Relaxed point defects in AlGeO3 (P-31m)

Each is one defect in a periodic cell, named by the atoms that it adds and removes. Nearby atoms may have rearranged, and its site needn't be the most stable one. Unless it was free, the lattice is the bulk crystal's, which may come from another functional.

One interstitial Al atom (Al17Ge16O48, charge -3), loosely relaxed in r2SCAN:
81
Lattice="-4.8214 -8.351 0 -9.6429 0 0 0 0 -11.5705" pbc="T T T"
Al -7.251 -6.978 -11.538
Al -4.756 -2.783 -11.531
Al -9.638 -2.716 -11.537
Al -2.392 -1.377 -11.371
O -12.733 -8.309 -10.992
O -10.491 -6.876 -11.017
O -12.874 -5.66 -10.998
O -5.635 -6.861 -10.63
O -8.079 -5.591 -10.586
O -10.341 -4.177 -10.64
O -5.551 -4.189 -10.574
O -8.021 -2.703 -10.579
O -5.668 -1.438 -10.629
O -8.115 -8.297 -10.506
O -3.174 -2.876 -10.514
O -10.349 -1.308 -10.51
Ge -7.221 -4.166 -9.916
Ge -9.935 -8.226 -9.845
Ge -14.195 -8.111 -9.83
Ge -11.963 -4.495 -9.847
Al -12.032 -6.933 -9.038
Ge -2.461 -3.951 -7.454
Ge -4.634 -0.137 -7.455
Ge -0.199 -0.139 -7.462
Ge -7.24 -4.192 -7.445
O -11.294 -5.569 -6.766
O -6.423 -5.643 -6.768
O -8.91 -4.188 -6.777
O -6.404 -2.756 -6.762
O -6.421 -0.014 -6.764
O -13.682 -7.003 -6.745
O -8.82 -6.927 -6.706
O -4.112 -4.197 -6.684
O -8.821 -1.471 -6.696
O -1.555 -2.678 -6.54
O -3.955 -1.537 -6.538
O -1.758 -0.03 -6.547
Al -12.07 -6.978 -5.762
Al -9.693 -5.592 -5.773
Al -4.819 -5.616 -5.751
Al -7.232 -1.381 -5.759
Al -7.273 -6.967 -5.664
Al -9.63 -2.791 -5.66
Al -4.839 -2.833 -5.646
Al -2.422 -1.412 -5.527
O -10.514 -6.911 -4.69
O -5.674 -6.878 -4.65
O -12.902 -5.668 -4.669
O -8.104 -5.628 -4.687
O -10.354 -4.224 -4.658
O -5.582 -4.222 -4.676
O -8.06 -2.741 -4.684
O -7.962 -0.01 -4.68
O -7.979 -8.34 -4.561
O -3.289 -2.76 -4.552
O -10.465 -1.488 -4.551
O -5.714 -1.486 -4.644
Ge -7.251 -4.198 -4.054
Ge -4.816 -8.338 -4.041
Ge -12.044 -4.226 -4.04
Ge -4.869 -0.015 -4.041
Ge -7.218 -4.161 -1.717
Ge -2.425 -4.048 -1.703
Ge -0.067 -0.065 -1.7
Ge -4.699 -0.016 -1.703
O -4.044 -6.873 -1.353
O -11.152 -5.552 -1.352
O -6.46 -0.059 -1.355
O -8.701 -6.856 -1.183
O -4.137 -4.103 -1.164
O -8.804 -1.52 -1.166
O -6.42 -5.623 -1.093
O -8.883 -4.111 -1.096
O -6.344 -2.741 -1.095
O -1.564 -2.652 -1.007
O -3.918 -1.454 -0.993
O -1.704 -0.018 -0.996
Al -12.037 -6.947 -0.473
Al -4.842 -5.571 -0.177
Al -9.625 -5.511 -0.188
Al -7.182 -1.396 -0.177
